Relaxed surfaces of ZnAl2Te4 (I-42m)

Miller indices refer to the conventional cell with roughly a = 6.0 Å, c = 12.0 Å. A slab's termination, or an adsorbate's site, needn't be the most stable one. Unless it was free, the lattice is the bulk crystal's, which may come from another functional.

A (001) slab (12 Al, 24 Te and 6 Zn atoms), relaxed in r2SCAN+rVV10:
42
Lattice="5.9135 0 0 0 11.8269 0 0 0 32.4348" pbc="T T F"
Zn 0.002 0 8.547
Te 1.504 4.419 8.487
Te 4.409 7.403 8.487
Te 4.178 1.748 8.578
Te 1.738 10.078 8.578
Al 2.956 5.911 10.062
Al 2.957 0.001 10.234
Al 0.058 3.136 10.165
Al 5.855 8.689 10.162
Te 1.323 1.389 11.756
Te 4.502 4.576 11.788
Te 1.409 7.248 11.785
Te 4.594 10.439 11.753
Zn 2.959 2.963 13.177
Zn 2.955 8.863 13.165
Te 4.522 1.383 14.616
Te 1.375 4.52 14.619
Te 4.532 7.308 14.614
Te 1.401 10.444 14.611
Al 5.91 2.953 16.226
Al 2.953 5.917 16.209
Al 0.005 8.874 16.211
Al 2.962 11.823 16.224
Te 1.575 1.563 17.821
Te 4.332 4.35 17.816
Te 1.565 7.487 17.819
Te 4.357 10.254 17.824
Zn 5.912 0.007 19.27
Zn 0.002 5.907 19.258
Te 4.366 1.622 20.649
Te 1.546 4.295 20.647
Te 4.28 7.482 20.679
Te 1.637 10.258 20.682
Al 0.001 8.87 22.201
Al 2.899 0.182 22.273
Al 3.015 5.734 22.27
Al 0 2.96 22.373
Te 1.453 1.468 23.948
Te 4.461 4.452 23.948
Te 1.221 7.123 23.857
Zn 2.958 8.871 23.887
Te 4.695 10.619 23.857

A (001) slab (12 Al, 24 Te and 6 Zn atoms), relaxed in r2SCAN+rVV10 with the first 20 atoms held:
42
Lattice="5.9135 0 0 0 11.8269 0 0 0 31.0068" pbc="T T F"
Te 1.383 1.383 11.76
Te 4.53 4.53 11.76
Te 1.383 7.297 11.76
Te 4.53 10.444 11.76
Zn 2.957 2.957 13.188
Zn 2.957 8.87 13.188
Te 4.53 1.383 14.616
Te 1.383 4.53 14.616
Te 4.53 7.297 14.616
Te 1.383 10.444 14.616
Al 2.957 0 16.217
Al 0 2.957 16.217
Al 2.957 5.913 16.217
Al 0 8.87 16.217
Te 1.573 1.573 17.818
Te 4.34 4.34 17.818
Te 1.573 7.487 17.818
Te 4.34 10.254 17.818
Zn 0 0 19.247
Zn 0 5.913 19.247
Zn 0.875 0.876 8.541
Te 4.258 1.581 8.481
Te 1.576 4.258 8.478
Zn 0.884 6.799 8.536
Te 4.26 7.491 8.482
Te 1.578 10.168 8.478
Al 5.872 2.962 10.133
Al 2.963 5.872 10.131
Al 5.87 8.873 10.133
Al 2.963 11.787 10.131
Te 4.27 1.617 20.523
Te 1.644 10.211 20.525
Te 1.506 4.377 20.788
Te 4.407 7.45 20.79
Al 2.957 0.001 22.126
Al 5.709 2.986 22.273
Al 0.206 8.839 22.277
Al 2.955 5.914 22.456
Te 1.097 1.092 23.753
Te 4.822 10.744 23.753
Te 4.117 4.113 23.969
Te 1.79 7.705 23.973

A (114) slab (10 Al, 20 Te and 5 Zn atoms), relaxed in r2SCAN+rVV10 with the first 11 atoms held:
35
Lattice="8.3629 0 0 4.1815 10.3267 0 0 0 26.5955" pbc="T T F"
Al 6.272 7.024 12.036
Al 10.454 7.024 12.036
Te 6.407 9.657 12.106
Te 10.319 9.657 12.106
Te 8.363 2.808 13.114
Zn 8.363 0.168 13.263
Te 4.181 2.59 13.272
Al 2.091 3.638 14.489
Al 6.272 3.638 14.489
Te 6.138 6.271 14.559
Te 10.588 6.271 14.559
Te 8.386 5.259 6.796
Te 4.17 9.546 8.146
Zn 8.367 7.272 8.227
Te 8.352 9.801 8.166
Al 8.366 3.95 8.988
Te 6.123 2.685 9.339
Te 2.23 2.676 9.393
Al 1.949 0.067 9.564
Al 6.393 0.076 9.564
Te 4.18 6.264 10.583
Te 8.361 6.136 10.717
Zn 4.201 3.677 10.889
Te 8.219 9.638 15.537
Te 4.139 9.525 15.754
Zn 8.375 6.946 15.865
Al 6.155 0.473 16.327
Te 1.994 2.916 17.015
Al 2.07 0.283 17.055
Te 6.487 2.93 17.067
Zn 4.228 4.095 17.703
Te 8.264 6.069 18.252
Al 6.149 7.343 18.737
Te 3.854 6.298 18.819
Te 6.171 9.824 19.466

A (102) slab (10 Al, 20 Te and 5 Zn atoms), relaxed in r2SCAN+rVV10:
35
Lattice="5.9135 0 0 0 16.9318 0 0 0 22.9803" pbc="T T F"
Te 4.67 14.863 6.592
Te 4.543 6.36 6.989
Te 4.392 10.632 7.06
Te 4.314 2.036 7.236
Al 5.553 12.789 7.697
Al 5.528 4.265 7.853
Zn 5.648 16.785 7.86
Te 1.421 8.535 9.008
Zn 3.115 6.503 9.155
Al 3.024 10.624 9.244
Te 1.66 12.921 9.342
Al 2.945 2.099 9.515
Te 1.526 4.304 9.564
Te 1.637 16.772 9.583
Al 0.072 8.603 11.26
Te 4.565 6.379 11.402
Te 4.415 10.692 11.524
Zn 0.123 12.801 11.49
Te 4.415 14.911 11.457
Te 4.565 2.292 11.579
Al 0.072 0.068 11.72
Te 1.526 4.367 13.417
Te 1.637 8.831 13.397
Al 2.945 6.571 13.465
Te 1.66 12.681 13.638
Al 3.024 14.979 13.736
Zn 3.115 2.167 13.826
Te 1.421 0.136 13.972
Al 5.528 4.406 15.127
Zn 5.648 8.818 15.12
Al 5.553 12.814 15.284
Te 4.314 6.635 15.744
Te 4.392 14.971 15.92
Te 4.543 2.311 15.991
Te 4.67 10.74 16.388
